Relaxed structures from a DFT study of these cases:
- an O vacancy with added F near the interface of amorphous SiO2 on amorphous InGaZnO4 (model 2)
- an O vacancy near the interface of amorphous SiO2 on amorphous InGaZnO4 (model 2)

They can include metastable forms and reference structures, such as a clean host or a free molecule. Learned potentials proposed many of the starting structures, and made any amorphous part.

A periodic cell (FGa20In20O149Si35Zn20, charge +1), relaxed in r2SCAN:
245
Lattice="11 0 0 0 11 0 0 0 26.7144" pbc="T T T"
In 8.4 5.84 0.11
In 10.998 9.043 0.087
Zn 9.028 1.175 0.225
O 6.992 1.49 0.155
O 3.533 9.072 0.185
O 7.249 3.989 0.534
Zn 10.714 3.548 0.595
O 6.691 6.944 0.758
O 6.766 9.522 0.931
Zn 5.897 0.232 1.006
O 9.731 10.556 0.991
Ga 2.539 10.544 1.104
Zn 2.665 7.581 1.252
O 9.716 7.806 1.295
Zn 2.346 2.562 1.693
O 3.932 6.231 1.689
O 4.217 0.088 1.795
O 9.546 2.433 1.803
O 1.429 9.201 1.815
O 1.01 4.091 2.003
O 9.061 5.333 2.104
O 1.605 0.868 2.155
In 8.468 9.222 2.255
Zn 10.551 0.721 2.432
Zn 10.68 6.555 2.363
In 7.862 3.437 2.562
In 5.688 6.658 2.588
O 1.458 6.84 2.937
O 3.496 3.317 2.974
In 2.791 5.234 3.167
O 6.571 1.98 3.319
Ga 4.529 10.25 3.439
O 7.434 7.634 3.456
O 8.906 10.798 3.532
O 6.713 5.055 3.626
Ga 1.601 8.591 3.627
In 0.001 3.583 3.738
O 3.507 8.74 3.695
Ga 8.453 5.981 3.832
O 6.323 10.173 3.759
Zn 4.788 2.368 3.99
Zn 1.885 0.825 4.239
O 0.126 1.628 4.251
Ga 7.328 0.649 4.39
O 9.106 4.067 4.392
O 4.386 6.232 4.424
O 10.021 6.747 4.426
O 3.82 0.609 4.473
O 0.883 10.005 4.611
Zn 10.056 0.095 5.128
O 1.487 4.616 5.057
Zn 6.831 8.67 5.096
Ga 5.69 5.111 5.298
Ga 3.67 7.688 5.452
O 1.751 7.757 5.535
O 8.58 1.325 5.615
O 4.535 3.607 5.589
O 4.98 8.983 5.96
Ga 2.718 3.579 6.083
In 0.216 6.298 6.078
O 6.603 6.707 6.102
O 8.224 9.566 6.118
O 6.116 0.938 6.213
O 2.32 1.762 6.274
In 8.981 3.221 6.372
O 7.003 4.204 6.384
Ga 1.035 9.453 6.444
In 4.245 0.037 6.475
O 10.92 10.936 6.925
O 9.505 5.292 7.108
O 3.912 6.671 7.062
Zn 7.8 0.358 7.242
Zn 6.08 2.666 7.196
O 2.635 9.842 7.247
Ga 7.686 5.771 7.293
Ga 0.829 1.459 7.383
O 10.82 2.986 7.386
O 10.815 8.275 7.407
Zn 5.539 7.712 7.46
Ga 9.011 8.809 7.55
O 2.735 4.069 7.85
O 7.998 2.226 8.089
O 1.012 6.065 8.182
Ga 2.905 5.875 8.34
O 8.159 7.38 8.344
O 4.343 0.552 8.554
Zn 10.874 4.492 8.605
Zn 3.259 2.462 8.819
O 8.346 10.097 8.791
O 5.321 3.033 8.926
O 7.086 5.251 9.04
O 5.39 8.698 9.025
O 1.574 1.422 9.069
In 3.507 9.631 9.128
Ga 0.583 7.752 9.18
O 2.492 7.726 9.614
Ga 8.543 2.657 9.763
Ga 5.551 4.607 9.839
Ga 8.649 6.12 9.787
O 4.012 5.652 9.859
O 0.424 9.509 9.957
Zn 9.815 10.565 9.991
O 9.425 4.34 10.074
O 10.255 7.031 10.228
In 7.046 8.954 10.194
In 5.208 1.242 10.332
O 9.87 1.482 10.284
Ga 0.643 1.942 10.541
O 3.654 2.584 10.788
O 7.204 1.997 10.939
O 0.98 3.721 10.991
O 3.449 10.497 11.038
Ga 3.526 7.034 11.148
O 7.806 7.13 11.124
O 6.048 10.528 11.319
O 8.735 9.732 11.577
Ga 2.731 3.861 11.65
O 5.88 4.734 11.703
In 1.518 9.95 11.651
O 5.142 7.836 11.804
O 0.936 0.918 12.019
Zn 10.435 4.447 12.089
In 9.643 7.839 12.198
In 7.641 0.372 12.345
O 2.907 5.621 12.308
O 2.627 8.215 12.398
Zn 6.728 3.258 12.463
In 6.495 6.5 12.625
In 4.394 9.633 12.726
O 8.582 3.568 12.906
O 10.718 6.175 12.861
Zn 1.419 6.864 13.237
O 0.247 9.002 13.253
O 2.977 3.228 13.382
O 6.282 1.716 13.508
O 8.118 7.338 13.749
In 1.538 1.723 13.825
O 10.84 2.99 13.77
O 2.359 10.554 13.831
O 9.03 0.957 13.934
Si 9.304 2.709 14.059
O 5.626 10.38 14.221
In 3.519 4.955 14.308
O 5.338 6.127 14.397
Si 1.096 9.741 14.444
Si 5.694 0.892 14.797
O 8.818 9.469 15.028
O 0.118 10.898 15.048
O 2.235 6.362 15.147
Si 8.202 7.966 15.237
Si 9.516 10.905 15.175
O 4.261 1.416 15.329
O 8.607 2.941 15.508
O 4.082 8.145 15.601
O 1.815 2.342 15.723
Si 5.355 7.147 15.7
O 1.469 8.767 15.655
O 6.689 8.015 15.812
O 6.699 1.154 16.061
Si 2.577 7.675 16.061
Si 3.296 2.333 16.239
O 4.013 3.894 16.198
O 9.086 7.11 16.269
F 10.444 4.946 16.434
O 9.16 0.598 16.57
Si 8.086 1.815 16.578
O 5.152 6.161 16.956
Si 9.551 5.93 17.276
Si 4.741 4.691 17.469
O 2.561 7.562 17.657
O 3.259 1.952 17.79
O 6.03 3.875 17.914
O 8.314 5.12 17.92
O 8.102 2.452 18.046
O 10.445 6.567 18.43
O 0.794 0.846 18.489
Si 7.515 3.867 18.566
O 3.701 4.817 18.664
Si 2.073 1.822 18.884
Si 2.675 7.979 19.226
O 1.468 3.257 19.316
O 9.899 9.835 19.382
O 3.067 9.525 19.474
Si 10.899 0.114 19.649
O 3.8 7.089 19.944
O 1.286 7.599 19.932
Si 10.947 6.714 19.958
O 2.916 1.135 20.087
Si 3.89 5.498 20.137
O 7.492 3.9 20.172
O 9.978 1.226 20.413
O 0.199 5.231 20.577
Si 2.604 10.631 20.585
Si 1.341 4.079 20.711
O 5.362 5.26 20.67
O 1.007 10.524 20.682
O 9.87 7.579 20.797
Si 9.37 9.112 20.786
O 2.738 4.841 21.05
O 7.77 9.148 21.082
Si 6.564 4.481 21.385
O 1.066 2.962 21.842
Si 9.409 0.74 21.865
O 7.786 0.655 21.956
O 9.874 10.15 21.974
O 3.225 10.453 22.032
O 5.896 3.295 22.247
O 7.372 5.526 22.274
Si 7.275 10.124 22.312
O 5.69 9.946 22.39
O 10.032 1.711 22.985
Si 4.421 10.663 23.072
Si 0.494 2.377 23.225
O 4.857 1.179 23.381
O 9.639 5.079 23.429
O 8.762 7.491 23.413
Si 5.316 2.697 23.615
Si 8.264 5.949 23.554
O 7.874 9.858 23.803
O 1.385 1.282 24.038
O 3.967 3.442 24.182
O 0.519 3.579 24.286
O 0.946 6.1 24.286
Si 8.867 8.737 24.441
O 3.916 10.008 24.449
Si 10.793 4.986 24.529
O 6.473 2.869 24.749
O 3.218 7.424 24.806
O 7.555 5.678 24.949
O 10.326 9.196 24.872
Si 2.068 6.442 25.398
Si 4.007 8.715 25.402
O 5.585 8.358 25.459
Si 1.217 1.309 25.665
Si 3.471 3.585 25.715
O 8.159 8.242 25.842
O 2.763 5.022 25.912
O 10.243 4.987 26.076
O 10.791 1.866 26.203
O 2.389 2.417 26.257
O 1.551 10.85 26.262
Si 6.376 2.951 26.369
O 1.31 7.194 26.61
Si 6.721 8.294 26.572
O 4.77 3.226 26.666

A periodic cell (FGa20In20O149Si35Zn20, charge -1), relaxed in r2SCAN:
245
Lattice="11 0 0 0 11 0 0 0 26.7144" pbc="T T T"
In 8.323 5.765 0.038
In 0.001 9.06 0.088
O 6.97 1.448 0.167
O 3.539 9.073 0.184
Zn 9.002 1.19 0.251
O 7.223 3.951 0.531
Zn 10.694 3.564 0.627
O 6.642 6.9 0.728
O 6.849 9.498 0.893
O 9.752 10.586 0.975
Zn 5.927 0.173 1.058
Ga 2.555 10.548 1.137
Zn 2.667 7.595 1.284
O 9.765 7.884 1.347
Zn 2.323 2.595 1.747
O 3.967 6.27 1.704
O 4.238 0.071 1.818
O 9.518 2.442 1.775
O 1.455 9.212 1.841
O 1.001 4.122 1.998
O 9.057 5.382 2.042
O 1.632 0.88 2.163
Zn 10.724 6.582 2.341
In 8.517 9.279 2.294
Zn 10.573 0.78 2.446
In 7.899 3.488 2.596
In 5.719 6.72 2.614
O 1.505 6.872 2.947
O 3.522 3.364 2.959
In 2.864 5.292 3.22
O 6.607 2.039 3.341
O 7.479 7.688 3.446
Ga 4.59 10.294 3.495
O 8.966 10.889 3.521
O 6.762 5.125 3.625
Ga 1.648 8.624 3.664
O 3.561 8.79 3.715
O 6.405 10.233 3.713
In 0.098 3.671 3.811
Ga 8.511 6.038 3.807
Zn 4.823 2.44 4.002
O 0.188 1.695 4.231
Zn 1.955 0.886 4.277
Ga 7.382 0.723 4.43
O 9.171 4.141 4.356
O 4.459 6.328 4.433
O 10.091 6.79 4.394
O 3.908 0.664 4.511
O 0.951 10.072 4.623
O 1.567 4.719 5.043
Zn 10.106 0.143 5.142
Zn 6.918 8.727 5.12
Ga 5.76 5.217 5.329
O 4.576 3.732 5.532
O 1.829 7.834 5.546
Ga 3.754 7.782 5.484
O 8.679 1.439 5.602
O 5.075 9.081 5.966
O 8.384 9.625 6.024
Ga 2.792 3.69 6.098
In 0.252 6.427 6.131
O 6.663 6.824 6.134
O 6.242 0.991 6.181
O 2.391 1.871 6.186
O 7.103 4.323 6.333
In 9.085 3.359 6.38
In 4.373 0.13 6.548
Ga 1.136 9.568 6.47
O 0.025 0.061 6.915
O 9.57 5.426 7.082
O 4.023 6.756 7.067
Zn 6.223 2.741 7.152
Zn 7.955 0.508 7.272
Ga 0.931 1.595 7.327
O 10.938 3.134 7.349
Ga 7.754 5.873 7.318
O 2.75 9.938 7.257
O 10.916 8.406 7.412
Zn 5.612 7.835 7.537
Ga 9.103 8.906 7.518
O 2.638 4.173 7.845
O 8.081 2.391 8.031
O 1.113 6.237 8.189
Ga 2.994 5.96 8.335
O 8.229 7.514 8.354
O 4.526 0.648 8.643
O 5.226 3.378 8.575
Zn 0.213 4.53 8.702
O 8.509 10.243 8.703
Zn 3.459 2.549 8.786
O 1.748 1.53 8.967
O 7.208 5.337 9.056
O 5.515 8.838 9.099
Ga 0.738 7.909 9.235
In 3.582 9.775 9.192
O 2.662 7.845 9.619
Ga 8.552 2.811 9.745
Ga 5.626 4.637 9.8
O 4.053 5.702 9.845
Ga 8.779 6.24 9.794
Zn 10.061 10.669 9.886
O 0.75 9.692 9.962
O 9.959 1.628 10.054
O 9.533 4.46 10.098
O 10.368 7.195 10.203
In 7.27 9.07 10.201
Ga 0.715 2.094 10.353
O 1.127 3.916 10.649
In 5.231 1.192 10.691
O 7.089 2.308 10.748
O 3.856 2.786 10.721
Ga 3.69 7.122 11.139
O 3.694 10.646 11.133
O 7.937 7.19 11.168
O 9.048 9.789 11.362
Ga 2.843 4.053 11.489
O 6.429 10.566 11.481
O 5.8 4.783 11.65
O 1.01 1.113 11.827
O 5.341 7.72 11.845
In 1.705 10.152 11.815
Zn 10.647 4.686 11.869
O 2.921 5.788 12.238
In 9.697 7.97 12.268
Zn 6.519 3.198 12.446
O 2.843 8.423 12.399
In 8.19 0.479 12.486
In 4.792 9.56 12.64
In 6.727 6.303 12.677
O 10.868 6.311 12.779
O 5.517 1.722 13.095
O 10.478 3.159 13.21
O 2.716 3.439 13.25
Zn 1.506 7.148 13.207
O 8.003 4.062 13.312
O 0.36 8.992 13.347
In 1.233 1.999 13.684
Si 8.958 2.811 13.691
O 8.271 7.209 13.814
O 1.935 10.956 13.915
O 8.352 10.126 14.06
In 3.459 5.072 14.219
O 5.361 6.03 14.418
O 5.228 10.441 14.379
Si 5.299 1.029 14.552
Si 0.924 9.912 14.599
O 2.257 6.563 15.069
O 3.92 1.558 15.229
O 8.886 2.41 15.283
O 10.697 10.709 15.275
Si 8.401 7.368 15.418
Si 9.161 10.148 15.42
O 6.454 1.513 15.61
O 1.48 2.615 15.595
O 4.272 8.095 15.702
O 1.718 9.033 15.698
Si 5.443 6.978 15.764
O 9.307 8.602 15.922
O 6.887 7.616 15.966
Si 2.697 7.81 16.031
Si 2.959 2.462 16.112
O 9.057 6.047 16.075
O 3.747 3.977 16.169
Si 7.913 1.57 16.296
O 8.488 0.086 16.556
O 5.133 6.02 17.025
F 10.424 4.164 17.171
Si 4.582 4.585 17.462
Si 9.462 5.369 17.468
O 2.942 1.983 17.64
O 2.597 7.549 17.62
O 7.905 2.243 17.778
O 5.781 3.627 17.889
O 8.122 4.841 18.184
O 0.595 0.845 18.483
Si 7.268 3.517 18.522
O 10.222 6.388 18.453
O 3.582 4.757 18.695
Si 1.886 1.813 18.826
Si 2.61 7.917 19.19
O 1.33 3.233 19.353
O 9.789 9.807 19.412
O 2.995 9.459 19.485
Si 10.775 0.089 19.667
O 1.165 7.543 19.785
O 2.819 1.097 19.949
Si 10.842 6.643 19.921
O 3.682 7.021 19.996
O 7.196 3.437 20.142
Si 3.825 5.427 20.155
O 9.872 1.184 20.48
Si 2.528 10.618 20.524
O 0.157 5.214 20.637
O 5.317 5.187 20.663
O 0.931 10.511 20.659
Si 1.275 4.038 20.751
O 9.812 7.539 20.793
Si 9.296 9.063 20.805
O 2.696 4.754 21.096
O 7.699 9.102 21.124
Si 6.465 4.276 21.332
Si 9.354 0.675 21.939
O 1.001 2.902 21.869
O 9.821 10.083 22.006
O 3.186 10.517 21.967
O 7.735 0.591 22.075
O 7.439 5.256 22.151
O 5.722 3.214 22.284
O 5.628 9.906 22.434
Si 7.217 10.053 22.375
O 10.004 1.639 23.054
Si 4.333 10.616 23.073
Si 0.465 2.324 23.267
O 9.68 5.022 23.395
O 8.671 7.364 23.351
O 4.766 1.104 23.497
Si 8.242 5.79 23.463
Si 5.221 2.631 23.676
O 7.832 9.723 23.845
O 1.367 1.235 24.073
O 3.892 3.402 24.241
O 0.526 3.54 24.31
O 0.967 6.058 24.319
Si 8.844 8.578 24.416
O 3.773 9.878 24.38
Si 10.8 4.951 24.531
O 6.407 2.808 24.773
O 7.514 5.511 24.848
O 3.268 7.316 24.883
O 10.304 9.025 24.85
Si 3.999 8.669 25.413
Si 2.065 6.392 25.46
O 5.599 8.411 25.45
Si 1.192 1.279 25.703
Si 3.432 3.539 25.782
O 8.155 8.048 25.82
O 2.716 4.966 26.003
O 10.208 4.969 26.057
O 10.775 1.863 26.213
O 2.369 2.361 26.3
O 1.522 10.813 26.291
Si 6.343 2.901 26.396
O 1.307 7.186 26.64
Si 6.732 8.258 26.566
O 4.743 3.185 26.709

A periodic cell (FGa20In20O149Si35Zn20, net moment 1 μB), relaxed in r2SCAN:
245
Lattice="11 0 0 0 11 0 0 0 26.7144" pbc="T T T"
In 8.355 5.795 0.067
In 10.99 9.052 0.08
Zn 9.009 1.19 0.239
O 6.976 1.473 0.165
O 3.53 9.064 0.174
O 7.223 3.973 0.547
Zn 10.712 3.555 0.612
O 6.655 6.911 0.735
O 6.808 9.502 0.898
Zn 5.901 0.186 0.991
O 9.736 10.576 0.977
Ga 2.543 10.537 1.113
Zn 2.663 7.582 1.262
O 9.737 7.857 1.326
Zn 2.34 2.568 1.733
O 3.95 6.245 1.694
O 4.229 0.072 1.79
O 9.537 2.441 1.788
O 1.443 9.199 1.826
O 1.016 4.102 2.004
O 9.066 5.363 2.071
O 1.622 0.863 2.159
Zn 10.705 6.58 2.346
In 8.488 9.264 2.272
Zn 10.564 0.751 2.437
In 7.894 3.467 2.585
In 5.706 6.683 2.599
O 1.483 6.854 2.942
O 3.497 3.327 3.003
In 2.827 5.26 3.186
O 6.607 2.022 3.346
O 7.461 7.662 3.439
Ga 4.579 10.268 3.448
O 8.947 10.856 3.524
O 6.752 5.093 3.63
Ga 1.639 8.607 3.642
O 3.553 8.759 3.694
O 6.384 10.207 3.725
In 0.063 3.627 3.782
Ga 8.493 6.02 3.816
Zn 4.825 2.402 4.002
O 0.166 1.66 4.238
Zn 1.935 0.857 4.254
Ga 7.369 0.694 4.42
O 9.153 4.113 4.383
O 4.435 6.268 4.423
O 10.063 6.775 4.417
O 3.885 0.628 4.478
O 0.934 10.037 4.613
Zn 10.093 0.111 5.134
O 1.544 4.673 5.053
Zn 6.902 8.702 5.097
Ga 5.745 5.167 5.316
Ga 3.734 7.733 5.457
O 1.813 7.796 5.534
O 8.655 1.388 5.619
O 4.595 3.656 5.583
O 5.054 9.028 5.947
O 8.347 9.592 6.045
Ga 2.78 3.634 6.075
In 0.256 6.366 6.1
O 6.662 6.772 6.111
O 6.207 0.969 6.19
O 2.369 1.821 6.196
In 9.053 3.296 6.385
O 7.063 4.27 6.378
In 4.339 0.07 6.488
Ga 1.11 9.513 6.451
O 10.998 0.001 6.916
O 4.006 6.712 7.049
O 9.565 5.362 7.119
Zn 6.157 2.711 7.187
O 2.721 9.885 7.238
Zn 7.906 0.444 7.261
Ga 0.907 1.532 7.335
Ga 7.747 5.835 7.302
O 10.915 3.074 7.362
O 10.898 8.347 7.417
Zn 5.599 7.79 7.492
Ga 9.087 8.868 7.523
O 2.785 4.117 7.835
O 8.05 2.331 8.068
O 1.1 6.148 8.164
Ga 2.98 5.931 8.325
O 8.216 7.463 8.348
O 4.466 0.593 8.558
Zn 0.062 4.529 8.652
O 8.46 10.185 8.721
Zn 3.398 2.52 8.814
O 5.385 3.077 8.898
O 1.715 1.473 8.986
O 7.18 5.297 9.043
O 5.473 8.775 9.062
Ga 0.708 7.85 9.209
In 3.557 9.717 9.154
O 2.625 7.776 9.589
Ga 8.587 2.749 9.752
Ga 5.626 4.642 9.816
O 4.066 5.665 9.829
Ga 8.747 6.198 9.783
Zn 9.987 10.619 9.916
O 0.657 9.618 9.978
O 9.97 1.571 10.064
O 9.51 4.419 10.105
O 10.358 7.113 10.198
In 7.194 8.998 10.191
In 5.271 1.239 10.43
Ga 0.715 2.063 10.38
O 1.118 3.879 10.695
O 3.739 2.645 10.798
O 7.279 2.131 10.95
Ga 3.677 7.102 11.128
O 3.625 10.643 11.054
O 7.917 7.145 11.151
O 8.921 9.774 11.408
O 6.281 10.569 11.358
Ga 2.831 4.012 11.532
O 5.816 4.751 11.665
Zn 10.688 4.708 11.845
O 5.328 7.752 11.811
In 1.67 10.148 11.758
O 0.905 1.094 11.888
O 2.936 5.762 12.238
In 9.703 7.954 12.218
In 7.922 0.498 12.382
O 2.816 8.398 12.358
Zn 6.536 3.235 12.507
In 4.683 9.604 12.606
In 6.701 6.345 12.691
O 10.853 6.309 12.801
Zn 1.499 7.144 13.215
O 6.021 1.634 13.347
O 10.483 3.234 13.334
O 2.735 3.428 13.298
O 0.355 9.009 13.309
O 7.99 4.274 13.37
In 1.266 1.953 13.717
O 8.227 7.386 13.774
O 2.071 10.892 13.849
Si 8.975 3.114 13.876
In 3.463 5.084 14.25
O 8.329 10.607 14.155
O 5.356 6.094 14.412
O 5.276 10.372 14.367
Si 0.989 9.918 14.536
Si 5.463 0.925 14.71
O 2.244 6.566 15.072
O 10.814 10.847 15.143
O 4.048 1.573 15.19
O 8.72 2.575 15.373
Si 8.379 7.54 15.378
Si 9.269 10.373 15.407
O 1.573 2.545 15.613
O 4.235 8.125 15.715
O 1.675 9.024 15.686
Si 5.438 7.046 15.762
O 9.305 8.793 15.786
O 6.47 1.279 15.948
O 6.864 7.74 15.94
Si 2.667 7.815 16.046
Si 3.066 2.433 16.112
O 9.054 6.236 16.05
O 3.819 3.971 16.166
Si 7.957 1.603 16.47
O 8.786 0.24 16.681
F 10.435 4.312 17.008
O 5.163 6.058 17.007
Si 9.485 5.498 17.411
Si 4.634 4.618 17.462
O 3.032 1.959 17.64
O 2.556 7.565 17.63
O 7.987 2.311 17.919
O 5.854 3.69 17.899
O 8.168 4.932 18.138
O 10.275 6.47 18.413
O 0.65 0.841 18.464
Si 7.329 3.624 18.57
O 3.617 4.779 18.679
Si 1.941 1.813 18.811
Si 2.61 7.944 19.201
O 1.368 3.237 19.312
O 9.826 9.809 19.395
O 3.004 9.485 19.482
Si 10.806 0.1 19.646
O 1.182 7.566 19.831
Si 10.854 6.668 19.912
O 2.854 1.116 19.959
O 3.701 7.047 19.972
Si 3.826 5.455 20.145
O 7.264 3.579 20.18
O 9.891 1.195 20.443
Si 2.547 10.64 20.533
O 0.143 5.209 20.577
Si 1.275 4.046 20.71
O 5.305 5.22 20.681
O 0.95 10.54 20.662
O 9.807 7.544 20.781
Si 9.31 9.076 20.789
O 2.68 4.787 21.064
O 7.712 9.119 21.102
Si 6.465 4.348 21.37
O 1.006 2.921 21.84
Si 9.364 0.693 21.903
O 7.744 0.613 22.031
O 9.829 10.101 21.987
O 3.195 10.532 21.978
O 7.39 5.346 22.211
O 5.742 3.238 22.284
Si 7.227 10.077 22.347
O 5.639 9.923 22.413
O 10.01 1.655 23.021
Si 4.354 10.633 23.07
Si 0.469 2.338 23.238
O 9.652 5.034 23.408
O 8.694 7.404 23.37
O 4.798 1.119 23.497
Si 8.238 5.843 23.501
Si 5.236 2.65 23.673
O 7.834 9.766 23.826
O 1.37 1.252 24.055
O 3.897 3.409 24.234
O 0.517 3.548 24.29
O 0.947 6.067 24.306
Si 8.844 8.633 24.418
O 3.8 9.902 24.386
Si 10.788 4.955 24.525
O 6.415 2.848 24.775
O 7.525 5.571 24.895
O 3.245 7.333 24.858
O 10.304 9.085 24.851
Si 2.051 6.4 25.439
O 5.588 8.387 25.445
Si 3.993 8.671 25.398
Si 1.193 1.285 25.683
Si 3.431 3.551 25.771
O 8.153 8.114 25.825
O 2.708 4.976 25.985
O 10.218 4.967 26.063
O 10.774 1.863 26.205
O 2.368 2.37 26.294
O 1.519 10.82 26.275
Si 6.345 2.931 26.396
O 1.296 7.185 26.628
Si 6.721 8.264 26.56
O 4.74 3.203 26.71

A periodic cell (FGa20In20O149Si35Zn20, charge +1), relaxed in HSE06:
245
Lattice="11 0 0 0 11 0 0 0 26.7144" pbc="T T T"
O 6.956 1.425 0.148
In 8.357 5.71 0.058
In 0.004 9.051 0.071
O 3.542 9.072 0.133
Zn 9.013 1.16 0.209
O 7.226 3.92 0.543
Zn 10.718 3.52 0.616
O 6.727 6.882 0.734
Zn 5.877 0.108 0.929
O 6.822 9.451 0.906
O 9.753 10.564 0.978
Ga 2.55 10.543 1.103
Zn 2.689 7.59 1.231
O 9.784 7.865 1.338
Zn 2.342 2.586 1.735
O 3.984 6.276 1.717
O 4.234 0.041 1.797
O 9.511 2.41 1.756
O 1.47 9.192 1.81
O 0.992 4.094 2.028
O 9.065 5.344 2.064
O 1.637 0.871 2.155
Zn 10.733 6.552 2.325
In 8.519 9.246 2.255
Zn 10.567 0.76 2.42
In 7.909 3.447 2.59
In 5.75 6.671 2.589
O 3.49 3.353 3.016
O 1.506 6.851 2.95
In 2.861 5.285 3.195
O 6.613 2.045 3.388
O 7.475 7.659 3.446
Ga 4.561 10.283 3.472
O 8.936 10.828 3.526
O 6.769 5.093 3.644
Ga 1.642 8.61 3.631
O 3.538 8.776 3.728
In 0.089 3.634 3.823
Ga 8.507 6.008 3.799
O 6.356 10.213 3.771
Zn 4.815 2.414 4.022
O 0.16 1.661 4.229
Zn 1.917 0.842 4.251
Ga 7.376 0.681 4.394
O 9.164 4.079 4.381
O 4.446 6.276 4.432
O 10.078 6.728 4.416
O 3.863 0.64 4.505
O 0.927 10.025 4.617
Zn 10.093 0.124 5.131
O 1.543 4.674 5.092
Zn 6.884 8.703 5.102
Ga 5.751 5.166 5.319
Ga 3.717 7.732 5.458
O 8.618 1.358 5.633
O 4.589 3.674 5.606
O 1.793 7.802 5.553
O 5.026 9.029 5.97
Ga 2.782 3.639 6.111
In 0.264 6.365 6.093
O 6.641 6.753 6.139
O 8.306 9.586 6.095
O 6.158 0.985 6.259
O 2.347 1.839 6.259
In 9.01 3.261 6.375
O 7.061 4.256 6.404
In 4.314 0.074 6.511
Ga 1.103 9.507 6.458
O 10.993 10.993 6.915
O 9.558 5.346 7.109
O 3.947 6.721 7.064
Zn 6.14 2.722 7.242
Zn 7.847 0.41 7.258
Ga 7.742 5.825 7.312
O 2.697 9.909 7.277
Ga 0.877 1.523 7.376
O 10.849 3.039 7.379
Zn 5.551 7.772 7.487
O 10.883 8.347 7.451
Ga 9.071 8.861 7.549
O 2.813 4.12 7.875
O 8.035 2.302 8.118
O 1.067 6.126 8.191
Ga 2.958 5.931 8.357
O 8.228 7.436 8.354
O 4.406 0.64 8.598
Zn 10.918 4.56 8.579
O 8.392 10.151 8.762
Zn 3.325 2.509 8.853
O 5.422 3.092 9.002
O 5.424 8.783 9.045
O 1.634 1.485 9.056
O 7.153 5.313 9.057
Ga 0.642 7.826 9.23
In 3.542 9.733 9.172
O 2.55 7.791 9.619
Ga 8.589 2.724 9.789
Ga 8.685 6.207 9.811
Ga 5.626 4.684 9.893
O 4.089 5.728 9.857
Zn 9.856 10.615 9.988
O 9.467 4.414 10.14
O 0.476 9.565 10.056
O 9.941 1.543 10.157
In 7.093 9.021 10.187
O 10.32 7.061 10.263
In 5.297 1.377 10.385
Ga 0.673 2.03 10.488
O 3.71 2.661 10.831
O 1.054 3.819 10.878
O 7.364 2.153 11.103
Ga 3.579 7.109 11.149
O 7.838 7.19 11.146
O 3.448 10.592 11.063
O 6.094 10.637 11.278
O 8.737 9.769 11.499
Ga 2.764 3.94 11.645
O 5.957 4.769 11.732
O 5.201 7.863 11.823
In 1.534 10.113 11.754
Zn 10.63 4.728 11.88
O 0.857 1.087 12.029
In 9.633 7.955 12.217
O 2.92 5.713 12.273
In 7.652 0.404 12.396
O 2.677 8.336 12.394
Zn 6.864 3.378 12.664
In 6.562 6.504 12.679
In 4.447 9.669 12.653
O 10.732 6.31 12.893
Zn 1.419 7.081 13.245
O 0.244 9.078 13.307
O 2.719 3.389 13.406
O 6.174 1.796 13.465
O 10.495 3.291 13.679
O 8.131 4.479 13.705
O 8.09 7.496 13.766
In 1.234 1.908 13.855
O 2.195 10.747 13.857
O 8.685 0.439 14.08
O 5.478 10.459 14.202
In 3.443 5.074 14.285
O 5.265 6.209 14.399
Si 9.234 3.708 14.543
Si 1.007 9.891 14.52
Si 5.563 0.978 14.731
O 2.157 6.486 15.114
O 10.992 10.993 15.143
O 4.123 1.558 15.206
Si 8.139 7.901 15.323
Si 9.391 10.736 15.305
O 9.108 9.158 15.463
O 4.03 8.222 15.618
O 1.666 2.521 15.716
O 8.603 2.802 15.686
Si 5.289 7.217 15.703
O 1.454 8.909 15.709
O 6.61 8.107 15.803
F 10.066 4.792 15.92
O 6.51 1.186 16.04
Si 2.526 7.772 16.052
Si 3.179 2.432 16.158
O 3.914 3.987 16.177
O 8.706 6.777 16.328
Si 7.932 1.644 16.624
O 8.948 0.408 16.698
O 5.101 6.22 16.958
Si 9.431 5.694 17.209
Si 4.7 4.739 17.439
O 2.534 7.535 17.631
O 3.183 1.947 17.68
O 6.013 3.932 17.82
O 8.467 4.743 18.014
O 7.84 2.2 18.129
O 10.56 6.265 18.167
O 0.765 0.798 18.42
Si 7.403 3.667 18.596
O 3.709 4.797 18.678
Si 2.04 1.774 18.802
Si 2.608 7.934 19.196
O 1.43 3.196 19.267
O 9.898 9.778 19.27
O 3.023 9.466 19.451
Si 10.881 0.057 19.576
Si 10.891 6.583 19.757
O 1.171 7.542 19.801
O 2.916 1.085 19.976
O 3.689 7.047 19.975
O 7.323 3.786 20.182
Si 3.829 5.462 20.16
O 9.953 1.143 20.356
O 0.142 5.153 20.475
O 9.719 7.449 20.461
Si 2.589 10.607 20.528
Si 9.317 9.015 20.623
O 0.993 10.507 20.625
Si 1.284 4.004 20.663
O 5.279 5.264 20.762
O 2.664 4.775 21.027
O 7.729 9.071 20.971
Si 6.484 4.437 21.411
Si 9.42 0.611 21.802
O 1.008 2.895 21.797
O 9.854 10.003 21.843
O 7.802 0.554 21.903
O 3.226 10.47 21.971
O 7.383 5.457 22.234
Si 7.274 10.03 22.233
O 5.836 3.258 22.283
O 5.685 9.898 22.316
O 10.061 1.547 22.94
Si 4.425 10.607 23.019
Si 0.481 2.291 23.194
O 4.867 1.106 23.396
O 9.644 5.008 23.402
O 8.811 7.41 23.36
Si 8.276 5.881 23.51
Si 5.286 2.631 23.642
O 7.875 9.742 23.716
O 1.396 1.241 24.036
O 3.935 3.365 24.201
O 0.487 3.504 24.238
O 0.952 6.024 24.296
Si 8.887 8.659 24.389
O 3.919 9.901 24.363
Si 10.789 4.915 24.509
O 6.441 2.817 24.769
O 3.233 7.353 24.806
O 10.323 9.151 24.849
O 7.548 5.62 24.893
Si 2.069 6.393 25.403
Si 4.021 8.658 25.372
O 5.599 8.314 25.462
Si 1.21 1.29 25.661
Si 3.456 3.539 25.73
O 8.178 8.161 25.788
O 2.767 4.981 25.928
O 10.225 4.924 26.048
O 10.788 1.847 26.186
O 2.369 2.392 26.268
O 1.546 10.835 26.266
Si 6.346 2.884 26.387
Si 6.761 8.227 26.546
O 1.323 7.168 26.603
O 4.748 3.179 26.683
